Relaxed point defects in LaY3O6 (Ia-3)

Each is one defect in a periodic cell, named by the atoms that it adds and removes. Nearby atoms may have rearranged, and its site needn't be the most stable one. Unless it was free, the lattice is the bulk crystal's, which may come from another functional.

One O vacancy (La8O47Y24, charge +2), loosely relaxed in r2SCAN:
79
Lattice="0 0 -10.8015 0 10.8015 0 10.8015 0 0" pbc="T T T"
Y 8.074 2.371 -10.781
La 0.011 5.436 -10.761
Y 8.103 7.795 -10.786
Y 2.716 8.382 -10.76
La 5.43 10.78 -10.767
O 3.77 1.393 -9.726
O 6.984 3.983 -9.678
O 9.233 9.399 -9.672
O 1.579 6.836 -9.64
O 9.693 1.568 -9.387
O 1.125 3.797 -9.402
O 6.523 6.981 -9.388
O 4.259 9.225 -9.358
O 3.963 4.254 -9.251
O 6.834 1.141 -9.226
O 9.387 6.55 -9.202
O 1.401 9.712 -9.203
Y 5.425 2.728 -8.453
Y 0.008 8.106 -8.411
Y 8.404 0.01 -8.115
Y 2.406 5.41 -8.105
Y 7.794 5.4 -8.103
Y 3.009 10.788 -8.114
Y 0 2.707 -7.785
Y 5.406 8.093 -7.789
O 9.379 4.249 -6.976
O 3.991 6.524 -6.968
O 6.82 9.678 -6.967
O 4.332 1.586 -6.88
O 1.454 1.17 -6.821
O 6.514 3.827 -6.82
O 1.122 6.994 -6.811
O 9.7 9.246 -6.793
O 1.589 4.001 -6.555
O 9.24 1.388 -6.517
O 7.005 6.833 -6.539
O 3.806 9.384 -6.534
Y 2.886 2.483 -5.593
La 10.762 10.719 -5.453
Y 8.082 2.978 -5.413
La 0 5.41 -5.415
La 5.452 5.447 -5.37
Y 2.703 7.784 -5.407
Y 8.086 8.409 -5.39
La 5.375 10.762 -5.396
O 6.909 1.406 -4.277
O 3.85 4.016 -4.303
O 9.208 6.803 -4.26
O 1.574 9.441 -4.259
O 9.798 3.646 -4.03
O 4.267 7.003 -3.974
O 6.528 9.214 -3.981
O 3.754 1.181 -3.918
O 6.86 4.237 -3.806
O 1.406 6.554 -3.829
O 9.395 9.702 -3.818
Y 5.367 2.705 -3.026
Y 10.79 8.091 -2.994
Y 7.763 0.009 -2.697
Y 3.006 5.424 -2.709
Y 8.396 5.427 -2.686
Y 2.493 10.634 -2.627
Y 5.433 8.069 -2.382
Y 10.669 2.806 -2.233
O 9.343 1.145 -1.564
O 1.39 4.305 -1.576
O 6.835 6.513 -1.584
O 4.033 9.635 -1.558
O 1.533 1.421 -1.401
O 6.487 1.578 -1.419
O 4.244 3.827 -1.445
O 9.668 6.982 -1.41
O 1.166 9.183 -1.392
O 9.215 3.993 -1.118
O 3.822 6.816 -1.122
O 6.992 9.377 -1.134
Y 2.688 3.006 -0.043
La 5.396 5.393 -0.008
La 10.799 10.795 -0.026

One O vacancy (La8O47Y24, charge +1, atomic moments summing to 0.4 μB), relaxed in r2SCAN:
79
Lattice="0 0 -10.8015 0 10.8015 0 10.8015 0 0" pbc="T T T"
Y 8.088 2.38 -10.792
La 0.002 5.416 -10.783
Y 8.101 7.79 -10.796
Y 2.71 8.39 -10.777
La 5.424 10.789 -10.783
O 3.8 1.403 -9.701
O 6.985 3.983 -9.675
O 1.577 6.825 -9.659
O 9.224 9.39 -9.674
O 9.681 1.573 -9.384
O 1.126 3.807 -9.397
O 6.525 6.979 -9.387
O 4.268 9.221 -9.373
O 6.828 1.135 -9.224
O 3.975 4.263 -9.24
O 9.384 6.539 -9.213
O 1.41 9.689 -9.214
Y 5.412 2.716 -8.433
Y 0.004 8.1 -8.416
Y 8.409 0.005 -8.107
Y 2.401 5.405 -8.108
Y 7.793 5.399 -8.101
Y 3.011 10.794 -8.112
Y 0.002 2.701 -7.789
Y 5.404 8.096 -7.791
O 9.386 4.259 -6.976
O 3.983 6.531 -6.976
O 6.819 9.676 -6.977
O 1.436 1.141 -6.913
O 4.3 1.583 -6.848
O 6.526 3.821 -6.821
O 1.123 6.989 -6.814
O 9.682 9.23 -6.812
O 1.592 3.992 -6.554
O 9.233 1.401 -6.519
O 6.992 6.825 -6.536
O 3.814 9.386 -6.533
Y 2.799 2.445 -5.508
La 10.784 10.739 -5.454
Y 8.093 2.999 -5.402
La 0.004 5.4 -5.402
La 5.423 5.42 -5.392
Y 2.701 7.79 -5.405
Y 8.092 8.41 -5.397
La 5.389 10.782 -5.398
O 6.945 1.413 -4.275
O 3.83 3.999 -4.293
O 9.219 6.818 -4.269
O 1.581 9.426 -4.266
O 9.686 3.793 -3.977
O 4.268 6.989 -3.981
O 6.529 9.217 -3.984
O 3.872 1.156 -3.865
O 6.824 4.258 -3.813
O 1.413 6.548 -3.825
O 9.392 9.69 -3.828
Y 5.38 2.702 -3.019
Y 10.794 8.098 -3.004
Y 7.78 0.005 -2.705
Y 3.004 5.409 -2.705
Y 8.408 5.41 -2.702
Y 2.458 10.701 -2.644
Y 5.421 8.08 -2.388
Y 10.723 2.762 -2.316
O 9.363 1.142 -1.57
O 1.397 4.284 -1.579
O 6.826 6.52 -1.583
O 4.011 9.653 -1.568
O 6.509 1.579 -1.419
O 4.252 3.823 -1.435
O 9.671 6.982 -1.416
O 1.152 9.2 -1.402
O 1.558 1.419 -1.26
O 9.228 3.979 -1.127
O 3.821 6.814 -1.127
O 6.99 9.38 -1.137
Y 2.693 3.003 -0.024
La 5.4 5.394 -0.007
La 10.799 10.798 -0.011

One La vacancy (La7O48Y24, charge -3), relaxed in r2SCAN:
79
Lattice="0 0 -10.8015 0 10.8015 0 10.8015 0 0" pbc="T T T"
Y 8.122 7.815 -10.794
Y 2.616 8.484 -10.775
O 3.839 1.438 -9.656
O 6.977 3.964 -9.69
O 1.585 6.8 -9.7
O 9.077 9.284 -9.564
O 1.148 3.841 -9.369
O 6.531 6.964 -9.384
O 4.329 9.233 -9.379
O 9.562 1.727 -9.285
O 6.796 1.104 -9.22
O 4.007 4.298 -9.193
O 9.377 6.471 -9.237
O 1.519 9.563 -9.078
Y 10.77 8.186 -8.483
Y 5.414 2.695 -8.427
Y 8.48 0.033 -8.188
Y 2.378 5.416 -8.111
Y 7.796 5.372 -8.124
Y 2.987 10.797 -8.124
Y 10.794 2.682 -7.818
Y 5.433 8.126 -7.798
O 1.436 1.149 -6.966
O 9.383 4.272 -6.965
O 3.995 6.543 -6.992
O 6.84 9.689 -6.978
O 4.294 1.611 -6.799
O 6.538 3.815 -6.809
O 1.115 6.979 -6.841
O 9.699 9.219 -6.798
O 9.236 1.427 -6.474
O 1.611 4.006 -6.512
O 6.988 6.807 -6.542
O 3.837 9.384 -6.534
La 0.003 0.001 -5.404
La 5.4 0.002 -5.405
Y 2.694 2.378 -5.39
Y 8.122 3.007 -5.373
La 0.003 5.403 -5.403
La 5.399 5.402 -5.403
Y 2.681 7.795 -5.433
Y 8.107 8.426 -5.417
O 6.963 1.42 -4.273
O 3.814 3.996 -4.265
O 9.193 6.798 -4.296
O 1.569 9.376 -4.331
O 1.103 1.587 -4.009
O 9.689 3.828 -3.966
O 4.265 6.991 -3.997
O 6.509 9.195 -4.007
O 3.964 1.118 -3.828
O 6.809 4.265 -3.817
O 1.421 6.532 -3.839
O 9.368 9.655 -3.843
Y 5.372 2.683 -3.009
Y 0.009 8.122 -2.988
Y 7.819 0.011 -2.684
Y 3.009 5.433 -2.683
Y 8.425 5.389 -2.695
Y 2.321 10.773 -2.617
Y 5.39 8.111 -2.379
Y 0.033 2.618 -2.324
O 9.285 1.241 -1.727
O 1.428 4.332 -1.571
O 6.796 6.508 -1.612
O 4.007 9.702 -1.587
O 1.24 9.079 -1.522
O 6.473 1.568 -1.429
O 4.271 3.839 -1.423
O 9.654 6.964 -1.437
O 1.726 1.522 -1.241
O 6.966 9.368 -1.153
O 9.22 4.009 -1.104
O 3.827 6.841 -1.117
La 5.402 0.001 -0.002
Y 8.188 2.323 -0.036
Y 2.681 2.99 -0.01
La 0.003 5.403 -0.002
La 5.402 5.4 -0.004

One La vacancy (La7O48Y24, charge -2, atomic moments summing to 0.8 μB), relaxed in r2SCAN:
79
Lattice="0 0 -10.8015 0 10.8015 0 10.8015 0 0" pbc="T T T"
Y 2.69 3.002 -10.799
Y 2.634 8.47 -10.782
O 3.835 1.438 -9.658
O 6.977 3.965 -9.687
O 1.586 6.8 -9.701
O 9.095 9.282 -9.564
O 1.146 3.836 -9.369
O 6.534 6.968 -9.389
O 4.316 9.236 -9.38
O 9.561 1.707 -9.284
O 6.799 1.105 -9.219
O 4.004 4.291 -9.199
O 9.377 6.488 -9.239
O 1.52 9.564 -9.097
Y 10.783 8.168 -8.469
Y 5.415 2.697 -8.42
Y 8.467 0.024 -8.168
Y 2.997 0.007 -8.116
Y 2.385 5.416 -8.108
Y 7.794 5.375 -8.12
Y 0.005 2.69 -7.807
Y 5.43 8.12 -7.796
O 1.436 1.146 -6.967
O 9.386 4.272 -6.97
O 3.993 6.545 -6.99
O 6.839 9.684 -6.978
O 4.289 1.607 -6.802
O 6.541 3.818 -6.811
O 1.119 6.979 -6.84
O 9.699 9.218 -6.802
O 9.238 1.427 -6.487
O 1.607 4.003 -6.517
O 6.986 6.809 -6.544
O 3.835 9.388 -6.535
La 0 0.002 -5.402
La 5.402 0.003 -5.403
Y 2.698 2.385 -5.39
Y 8.118 3.01 -5.376
La 0.002 5.403 -5.404
La 5.4 5.403 -5.403
Y 2.687 7.795 -5.431
Y 8.107 8.42 -5.418
O 6.968 1.418 -4.272
O 3.817 3.995 -4.263
O 9.197 6.801 -4.289
O 1.567 9.379 -4.318
O 1.105 1.587 -4.005
O 9.686 3.826 -3.967
O 4.262 6.989 -3.995
O 6.515 9.199 -4.004
O 3.964 1.121 -3.826
O 6.811 4.262 -3.819
O 1.418 6.533 -3.836
O 9.367 9.658 -3.838
Y 5.375 2.686 -3.012
Y 10.798 8.115 -3.001
Y 7.806 -0.001 -2.692
Y 3.011 5.43 -2.688
Y 8.42 5.387 -2.698
Y 2.335 10.783 -2.636
Y 5.389 8.108 -2.386
Y 0.022 2.636 -2.336
O 9.283 1.242 -1.71
O 1.426 4.319 -1.568
O 6.801 6.514 -1.609
O 4.004 9.701 -1.587
O 1.242 9.097 -1.524
O 6.484 1.566 -1.427
O 4.269 3.835 -1.42
O 9.659 6.967 -1.437
O 1.71 1.525 -1.244
O 9.219 4.004 -1.106
O 3.825 6.841 -1.121
O 6.968 9.368 -1.149
La 5.4 0.001 0
Y 8.168 2.335 -0.027
La 0.001 5.4 0
La 5.401 5.401 -0.005
Y 8.113 7.804 -0.009

One Y vacancy (La8O48Y23, charge -3), loosely relaxed in r2SCAN:
79
Lattice="0 0 -10.8015 0 10.8015 0 10.8015 0 0" pbc="T T T"
La 5.37 5.48 -10.773
Y 8.098 7.793 -10.8
Y 2.681 8.41 -10.762
La 0.06 0.009 -10.744
La 5.338 10.726 -10.67
O 4.069 1.629 -9.912
O 6.982 3.994 -9.705
O 1.581 6.745 -9.704
O 9.181 9.39 -9.683
O 4.461 8.835 -9.574
O 9.667 1.598 -9.38
O 1.13 3.809 -9.383
O 6.631 6.922 -9.351
O 1.318 9.519 -9.376
O 6.844 1.122 -9.193
O 3.972 4.35 -9.224
O 9.42 6.515 -9.236
Y 5.373 2.713 -8.453
Y 0.015 8.106 -8.427
Y 8.422 0 -8.103
Y 2.373 5.401 -8.103
Y 7.802 5.402 -8.099
Y 0.015 2.7 -7.777
Y 5.376 8.089 -7.75
O 9.42 4.289 -6.966
O 3.973 6.451 -6.98
O 6.845 9.681 -7.01
O 6.629 3.877 -6.852
O 1.316 1.289 -6.828
O 1.13 6.994 -6.822
O 9.668 9.206 -6.823
O 4.459 1.966 -6.629
O 9.178 1.415 -6.523
O 1.582 4.059 -6.499
O 6.981 6.808 -6.494
O 4.07 9.171 -6.292
La 5.338 0.075 -5.532
La 0.058 10.799 -5.461
Y 2.681 2.393 -5.441
Y 8.097 3.01 -5.402
La 5.371 5.32 -5.43
La 10.794 5.431 -5.394
Y 2.736 7.775 -5.397
Y 8.066 8.444 -5.398
O 6.974 1.435 -4.263
O 9.188 6.832 -4.263
O 1.584 9.368 -4.291
O 3.793 3.983 -4.231
O 9.669 3.828 -3.977
O 4.287 6.928 -3.974
O 6.503 9.26 -3.993
O 1.102 1.554 -3.933
O 3.962 1.115 -3.814
O 6.807 4.259 -3.809
O 1.392 6.537 -3.793
O 9.366 9.689 -3.832
Y 5.377 2.67 -3.001
Y 10.787 8.135 -3.02
Y 2.37 0 -2.703
Y 7.747 0.002 -2.702
Y 3.01 5.401 -2.702
Y 8.391 5.401 -2.699
Y 10.786 2.668 -2.383
Y 5.375 8.134 -2.401
O 9.365 1.117 -1.571
O 1.392 4.264 -1.609
O 6.806 6.543 -1.591
O 3.961 9.689 -1.588
O 1.102 9.248 -1.469
O 6.502 1.54 -1.409
O 4.286 3.875 -1.429
O 9.668 6.976 -1.425
O 3.792 6.819 -1.171
O 1.585 1.434 -1.119
O 9.189 3.973 -1.135
O 6.975 9.366 -1.143
Y 8.065 2.359 -0.005
Y 2.736 3.026 -0.007
La 10.795 5.372 -0.008

One Y vacancy (La8O48Y23, charge -2, atomic moments summing to 0.8 μB), loosely relaxed in r2SCAN:
79
Lattice="0 0 -10.8015 0 10.8015 0 10.8015 0 0" pbc="T T T"
La 5.376 5.472 -10.79
La 0.055 0.019 -10.746
La 5.346 10.736 -10.675
O 4.072 1.619 -9.906
O 6.986 4 -9.701
O 1.573 6.75 -9.702
O 9.198 9.392 -9.686
O 4.417 8.83 -9.547
O 9.671 1.601 -9.379
O 1.132 3.812 -9.38
O 6.612 6.951 -9.358
O 1.342 9.536 -9.378
O 6.849 1.122 -9.198
O 3.98 4.346 -9.23
O 9.405 6.524 -9.228
Y 5.395 2.725 -8.476
Y 0.016 8.101 -8.428
Y 8.431 0.001 -8.102
Y 2.379 5.4 -8.1
Y 7.804 5.403 -8.1
Y 0.016 2.702 -7.777
Y 5.398 8.076 -7.723
O 9.407 4.287 -6.972
O 3.981 6.456 -6.972
O 6.848 9.682 -7.007
O 1.336 1.278 -6.826
O 6.615 3.856 -6.846
O 1.133 6.994 -6.826
O 9.67 9.199 -6.828
O 4.434 1.974 -6.648
O 9.192 1.416 -6.524
O 1.577 4.057 -6.499
O 6.983 6.804 -6.497
O 4.076 9.184 -6.291
La 5.35 0.072 -5.529
La 0.053 10.789 -5.465
Y 2.655 2.41 -5.407
Y 8.104 3.003 -5.399
La 5.373 5.324 -5.412
La 10.79 5.433 -5.396
Y 2.725 7.768 -5.391
Y 8.072 8.448 -5.396
O 6.965 1.425 -4.27
O 9.188 6.834 -4.265
O 1.585 9.368 -4.289
O 3.796 3.98 -4.227
O 9.669 3.827 -3.982
O 4.282 6.931 -3.973
O 6.503 9.266 -3.992
O 1.096 1.546 -3.935
O 3.964 1.115 -3.826
O 6.811 4.247 -3.807
O 1.396 6.537 -3.799
O 9.37 9.693 -3.836
Y 5.376 2.67 -2.994
Y 10.784 8.128 -3.021
Y 2.374 -0.001 -2.702
Y 3.006 5.4 -2.701
Y 8.395 5.401 -2.701
Y 7.748 10.8 -2.701
Y 10.787 2.676 -2.386
Y 5.378 8.129 -2.407
O 9.371 1.111 -1.566
O 1.394 4.265 -1.602
O 6.811 6.551 -1.593
O 3.963 9.683 -1.576
O 1.093 9.255 -1.47
O 6.504 1.534 -1.409
O 4.281 3.87 -1.428
O 9.67 6.976 -1.422
O 3.797 6.82 -1.171
O 1.585 1.434 -1.121
O 9.189 3.969 -1.137
O 6.964 9.375 -1.133
Y 8.071 2.358 -0.005
Y 2.724 3.03 -0.01
La 10.787 5.371 -0.005
Y 8.106 7.8 -0.005
Y 2.65 8.39 -0.005

One interstitial O atom (La8O49Y24, charge -2), loosely relaxed in r2SCAN:
81
Lattice="0 0 -10.8015 0 10.8015 0 10.8015 0 0" pbc="T T T"
La 5.353 5.379 -10.799
Y 2.694 8.414 -10.8
La 0.121 0.12 -10.688
Y 2.574 2.89 -10.64
O 4.07 1.465 -9.757
O 6.972 3.991 -9.688
O 1.591 6.828 -9.698
O 9.223 9.393 -9.663
O 9.532 1.61 -9.376
O 6.505 6.999 -9.397
O 4.264 9.236 -9.404
O 1.471 1.471 -9.336
O 1.051 4.069 -9.342
O 6.828 1.107 -9.22
O 3.958 4.267 -9.185
O 9.358 6.543 -9.244
O 1.434 9.531 -9.195
Y 5.428 2.696 -8.436
Y 10.785 8.094 -8.416
Y 2.891 0.169 -8.231
Y 8.412 0.008 -8.112
Y 2.368 5.426 -8.111
Y 7.801 5.392 -8.108
Y 0.168 2.577 -7.918
Y 5.362 8.131 -7.798
O 9.385 4.289 -6.988
O 3.98 6.551 -6.981
O 6.813 9.664 -6.995
O 4.27 1.618 -6.848
O 6.548 3.829 -6.824
O 1.121 6.975 -6.816
O 9.662 9.202 -6.809
O 1.465 1.049 -6.737
O 9.238 1.404 -6.545
O 1.623 3.956 -6.54
O 6.972 6.812 -6.539
O 3.817 9.385 -6.519
La 5.38 0.008 -5.45
La 10.764 0.002 -5.358
Y 2.699 2.369 -5.379
Y 8.132 3.007 -5.446
La 0.013 5.356 -5.43
La 5.383 5.388 -5.422
Y 2.7 7.798 -5.414
Y 8.089 8.399 -5.41
O 7 1.409 -4.302
O 3.829 3.982 -4.259
O 9.218 6.796 -4.301
O 1.562 9.358 -4.266
O 1.109 1.588 -3.981
O 9.667 3.812 -3.996
O 4.27 6.973 -3.993
O 6.509 9.216 -4.01
O 3.992 1.12 -3.832
O 6.813 4.268 -3.837
O 1.411 6.503 -3.806
O 9.357 9.631 -3.802
Y 5.393 2.699 -3.006
Y 0.005 8.099 -3.007
Y 7.802 0.005 -2.709
Y 3.009 5.359 -2.677
Y 8.396 5.398 -2.72
Y 2.393 10.784 -2.711
Y 0.008 2.692 -2.395
Y 5.399 8.088 -2.407
O 9.391 1.145 -1.584
O 1.402 4.262 -1.571
O 6.797 6.505 -1.588
O 4 9.661 -1.606
O 6.544 1.562 -1.448
O 4.287 3.815 -1.423
O 9.633 7.002 -1.45
O 1.142 9.221 -1.415
O 1.611 1.431 -1.277
O 7.007 9.357 -1.177
O 9.204 4.002 -1.148
O 3.81 6.813 -1.143
Y 8.098 2.395 -0.023
La 0.004 5.449 -0.038
Y 8.101 7.8 0
La 5.449 10.764 -0.006

One interstitial O atom (La8O49Y24, charge -1, atomic moments summing to 0.9 μB), loosely relaxed in r2SCAN:
81
Lattice="0 0 -10.8015 0 10.8015 0 10.8015 0 0" pbc="T T T"
La 0.094 0.09 -10.664
Y 2.636 2.952 -10.674
O 4.048 1.447 -9.765
O 6.971 3.988 -9.688
O 1.597 6.817 -9.698
O 9.227 9.396 -9.664
O 9.528 1.621 -9.375
O 1.054 4.048 -9.368
O 6.508 6.991 -9.4
O 4.273 9.232 -9.409
O 6.822 1.104 -9.223
O 1.472 1.434 -9.176
O 3.956 4.265 -9.198
O 9.365 6.535 -9.248
O 1.447 9.513 -9.199
Y 5.425 2.684 -8.443
Y 10.795 8.082 -8.408
Y 2.993 0.061 -8.22
Y 8.404 0.011 -8.108
Y 2.368 5.425 -8.109
Y 7.796 5.398 -8.114
Y 0.055 2.674 -7.893
Y 5.382 8.116 -7.8
O 9.388 4.289 -6.995
O 3.981 6.549 -6.977
O 6.811 9.665 -6.987
O 1.418 1.068 -6.886
O 4.259 1.59 -6.851
O 6.542 3.822 -6.828
O 1.126 6.971 -6.807
O 9.671 9.215 -6.811
O 3.806 9.392 -6.551
O 9.234 1.418 -6.539
O 1.593 3.959 -6.542
O 6.973 6.814 -6.545
Y 2.707 2.382 -5.404
Y 8.116 3.01 -5.427
La 0.007 5.371 -5.405
La 5.397 5.388 -5.424
Y 2.701 7.802 -5.408
Y 8.095 8.403 -5.417
La 5.383 10.8 -5.428
La 10.769 10.798 -5.383
O 6.985 1.412 -4.302
O 3.819 3.978 -4.273
O 9.22 6.808 -4.292
O 1.57 9.38 -4.27
O 1.128 1.58 -3.99
O 9.67 3.81 -3.991
O 4.273 6.967 -4
O 6.52 9.216 -4.008
O 3.984 1.126 -3.834
O 6.807 4.269 -3.829
O 1.411 6.519 -3.803
O 9.375 9.66 -3.832
Y 5.391 2.695 -3.007
Y 0.002 8.113 -3.007
Y 7.808 0.008 -2.714
Y 3.002 5.371 -2.686
Y 8.403 5.398 -2.714
Y 2.39 10.793 -2.697
Y 0 2.691 -2.387
Y 5.401 8.087 -2.411
O 9.406 1.12 -1.572
O 1.414 4.253 -1.574
O 6.801 6.506 -1.584
O 3.995 9.66 -1.606
O 6.545 1.566 -1.455
O 9.634 7.012 -1.452
O 4.252 3.793 -1.399
O 1.124 9.24 -1.407
O 1.604 1.428 -1.173
O 7.01 9.362 -1.182
O 9.22 3.993 -1.149
O 3.817 6.807 -1.147
La 0.01 5.458 -0.052
Y 8.092 2.396 -0.028
La 5.37 5.385 -0.001
Y 8.102 7.803 -0.002
Y 2.695 8.403 -0.014
La 5.452 10.776 -0.022

One interstitial La atom (La9O48Y24, charge +3), loosely relaxed in r2SCAN:
81
Lattice="0 0 -10.8015 0 10.8015 0 10.8015 0 0" pbc="T T T"
La 5.425 0.014 -10.79
Y 8.09 2.427 -10.794
La 0.018 5.426 -10.793
La 5.422 5.417 -10.795
Y 2.745 8.407 -10.793
Y 8.021 7.681 -10.672
La 0.963 0.964 -9.845
O 3.595 1.353 -9.735
O 1.61 6.791 -9.668
O 6.97 3.984 -9.647
O 9.222 9.345 -9.59
O 1.073 3.594 -9.454
O 4.332 9.214 -9.355
O 9.637 1.593 -9.333
O 3.972 4.254 -9.263
O 6.501 6.924 -9.307
O 6.791 1.14 -9.197
O 9.386 6.493 -9.185
O 1.472 9.637 -9.215
Y 5.404 2.718 -8.391
Y 0.013 8.086 -8.381
Y 8.406 0.015 -8.062
Y 2.415 5.405 -8.09
Y 7.767 5.394 -8.063
Y 3.171 10.689 -7.985
Y 5.437 8.083 -7.742
Y 10.687 2.822 -7.635
O 1.35 1.069 -7.213
O 3.991 6.498 -6.99
O 9.328 4.337 -6.893
O 6.849 9.668 -6.947
O 4.252 1.544 -6.835
O 6.498 3.817 -6.815
O 1.156 6.969 -6.821
O 9.703 9.223 -6.753
O 1.544 3.97 -6.556
O 9.216 1.451 -6.472
O 7.009 6.836 -6.475
O 3.912 9.328 -6.469
La 0.015 0.018 -5.379
La 5.425 0.015 -5.387
Y 2.717 2.414 -5.402
Y 8.084 3.064 -5.369
La 0.015 5.419 -5.384
La 5.407 5.409 -5.398
Y 2.742 7.764 -5.413
Y 8.109 8.408 -5.389
O 6.931 1.498 -4.305
O 3.816 3.992 -4.31
O 1.624 9.385 -4.313
O 9.279 6.864 -4.215
O 1.139 1.61 -4.015
O 9.671 3.861 -3.959
O 4.331 7.01 -3.971
O 1.499 6.5 -3.879
O 6.593 9.277 -3.945
O 3.987 1.161 -3.838
O 6.839 4.333 -3.8
O 9.508 9.774 -3.54
Y 0.133 8.021 -3.127
Y 5.398 2.743 -3.044
Y 7.683 0.131 -2.785
Y 2.43 0.015 -2.719
Y 3.066 5.439 -2.725
Y 8.408 5.419 -2.7
Y 0.015 2.745 -2.399
Y 5.423 8.106 -2.402
O 9.347 1.213 -1.582
O 1.452 4.335 -1.593
O 4.056 9.698 -1.587
O 4.336 3.913 -1.483
O 6.866 6.591 -1.529
O 1.216 9.226 -1.463
O 6.496 1.625 -1.421
O 9.778 7.274 -1.297
O 1.597 1.475 -1.171
O 9.223 4.055 -1.107
O 3.864 6.848 -1.137
O 7.27 9.507 -1.029
La 9.934 9.932 -0.87
Y 2.824 3.174 -0.122

One interstitial La atom (La9O48Y24, charge +2, atomic moments summing to 0.5 μB), loosely relaxed in r2SCAN:
81
Lattice="0 0 -10.8015 0 10.8015 0 10.8015 0 0" pbc="T T T"
Y 8.086 2.439 -10.795
La 0.048 5.412 -10.798
La 5.421 5.455 -10.779
Y 2.749 8.416 -10.795
Y 8.046 7.717 -10.709
La 1.033 1.076 -9.743
O 1.621 6.793 -9.666
O 3.549 1.349 -9.633
O 6.974 3.999 -9.645
O 9.225 9.347 -9.603
O 1.082 3.585 -9.437
O 9.627 1.582 -9.338
O 3.967 4.226 -9.312
O 6.538 6.953 -9.311
O 4.32 9.221 -9.349
O 6.774 1.148 -9.212
O 9.408 6.484 -9.189
O 1.45 9.657 -9.222
Y 5.393 2.718 -8.398
Y 0.017 8.089 -8.388
Y 8.4 0.014 -8.085
Y 2.419 5.372 -8.111
Y 7.771 5.407 -8.072
Y 3.169 10.647 -7.954
Y 5.445 8.076 -7.753
Y 10.652 2.835 -7.606
O 1.363 1.085 -7.128
O 3.997 6.471 -7.007
O 6.864 9.65 -6.966
O 9.311 4.345 -6.877
O 4.271 1.526 -6.849
O 6.492 3.815 -6.817
O 1.162 6.967 -6.827
O 9.712 9.222 -6.756
O 1.524 3.973 -6.559
O 9.198 1.453 -6.472
O 7.008 6.826 -6.472
O 3.937 9.295 -6.457
La 0.012 0.013 -5.354
La 5.453 0.009 -5.404
Y 2.713 2.39 -5.427
La 0.015 5.428 -5.377
La 5.404 5.389 -5.384
Y 2.738 7.762 -5.403
Y 8.115 8.399 -5.393
Y 8.053 3.061 -5.344
O 6.92 1.486 -4.288
O 3.793 3.982 -4.316
O 1.633 9.395 -4.317
O 9.271 6.859 -4.208
O 3.97 1.118 -3.953
O 1.138 1.622 -4.002
O 9.658 3.863 -3.966
O 4.33 7.003 -3.974
O 6.603 9.255 -3.96
O 1.488 6.508 -3.873
O 6.819 4.315 -3.786
O 9.516 9.776 -3.533
Y 0.125 8.038 -3.108
Y 5.318 2.676 -2.995
Y 7.686 0.108 -2.764
Y 2.473 0.077 -2.667
Y 8.392 5.407 -2.696
Y 3.073 5.456 -2.726
Y 10.793 2.737 -2.403
Y 5.44 8.105 -2.4
O 9.311 1.225 -1.616
O 1.48 4.283 -1.61
O 4.056 9.643 -1.606
O 4.39 4.042 -1.517
O 6.877 6.593 -1.53
O 1.238 9.203 -1.482
O 6.558 1.645 -1.425
O 9.802 7.256 -1.29
O 1.405 1.384 -1.135
O 9.239 4.061 -1.103
O 3.86 6.863 -1.131
O 7.228 9.513 -1.039
La 10.056 10.052 -0.807
Y 2.918 3.081 -0.255
La 5.324 0.112 -0.065

One interstitial Y atom (La8O48Y25, charge +3), loosely relaxed in r2SCAN:
81
Lattice="0 0 -10.8015 0 10.8015 0 10.8015 0 0" pbc="T T T"
La 0.014 5.389 -10.759
O 3.82 1.45 -9.689
O 6.957 4.003 -9.728
O 1.651 6.815 -9.63
O 8.99 9.459 -9.617
O 6.584 7.202 -9.45
O 9.634 1.65 -9.387
O 1.156 3.813 -9.365
O 4.161 9.257 -9.429
O 6.772 1.238 -9.261
O 3.996 4.312 -9.25
O 1.396 9.729 -9.244
O 9.452 6.592 -9.002
Y 5.323 2.721 -8.433
Y 0.333 8.069 -8.345
Y 2.98 0.076 -8.13
Y 8.343 0.338 -8.135
Y 7.858 5.069 -8.068
Y 2.419 5.323 -8.07
Y 8.099 8.106 -8.099
Y 5.064 8.132 -7.858
Y 0.076 2.678 -7.77
O 6.742 9.62 -7.213
O 4.003 6.472 -6.956
O 1.403 1.087 -6.949
O 9.431 4.167 -6.945
O 4.246 1.587 -6.836
O 6.568 3.753 -6.818
O 1.236 6.943 -6.774
O 9.617 8.992 -6.745
O 7.213 6.749 -6.58
O 3.748 9.386 -6.571
O 9.246 1.4 -6.474
O 1.58 3.948 -6.512
La 5.386 0.01 -5.443
Y 2.697 2.369 -5.373
La 0.022 5.38 -5.381
La 5.446 5.385 -5.389
La 0.008 10.756 -5.383
Y 8.129 2.983 -5.328
Y 2.721 7.768 -5.325
Y 8.138 8.345 -5.063
O 6.952 1.404 -4.314
O 3.854 3.979 -4.297
O 9.26 6.772 -4.163
O 1.588 9.364 -4.245
O 1.102 1.547 -3.978
O 9.691 3.82 -3.953
O 4.313 6.953 -3.996
O 6.476 9.244 -4.001
O 3.978 1.104 -3.851
O 6.84 4.244 -3.812
O 1.452 6.51 -3.821
O 9.387 9.632 -3.744
Y 5.376 2.695 -3.031
Y 0.078 8.07 -2.982
Y 2.37 0.026 -2.695
Y 7.767 0.076 -2.722
Y 8.435 5.323 -2.677
Y 3.032 5.374 -2.704
Y 0.025 2.704 -2.37
Y 5.325 8.131 -2.417
O 6.818 6.569 -1.652
O 9.362 1.156 -1.588
O 3.95 9.691 -1.579
O 1.423 4.296 -1.55
O 6.511 1.579 -1.449
O 4.298 3.851 -1.423
O 9.728 6.958 -1.399
O 1.088 9.25 -1.404
O 3.812 6.839 -1.155
O 6.945 9.427 -1.234
O 1.546 1.421 -1.104
O 9.251 3.996 -1.088
Y 8.069 7.852 -0.33
Y 8.072 2.42 -0.075
Y 2.677 8.434 -0.076
La 5.379 0.018 -0.018
La 10.755 0.014 -0.011
Y 2.704 3.03 -0.027
La 5.39 5.444 -0.016
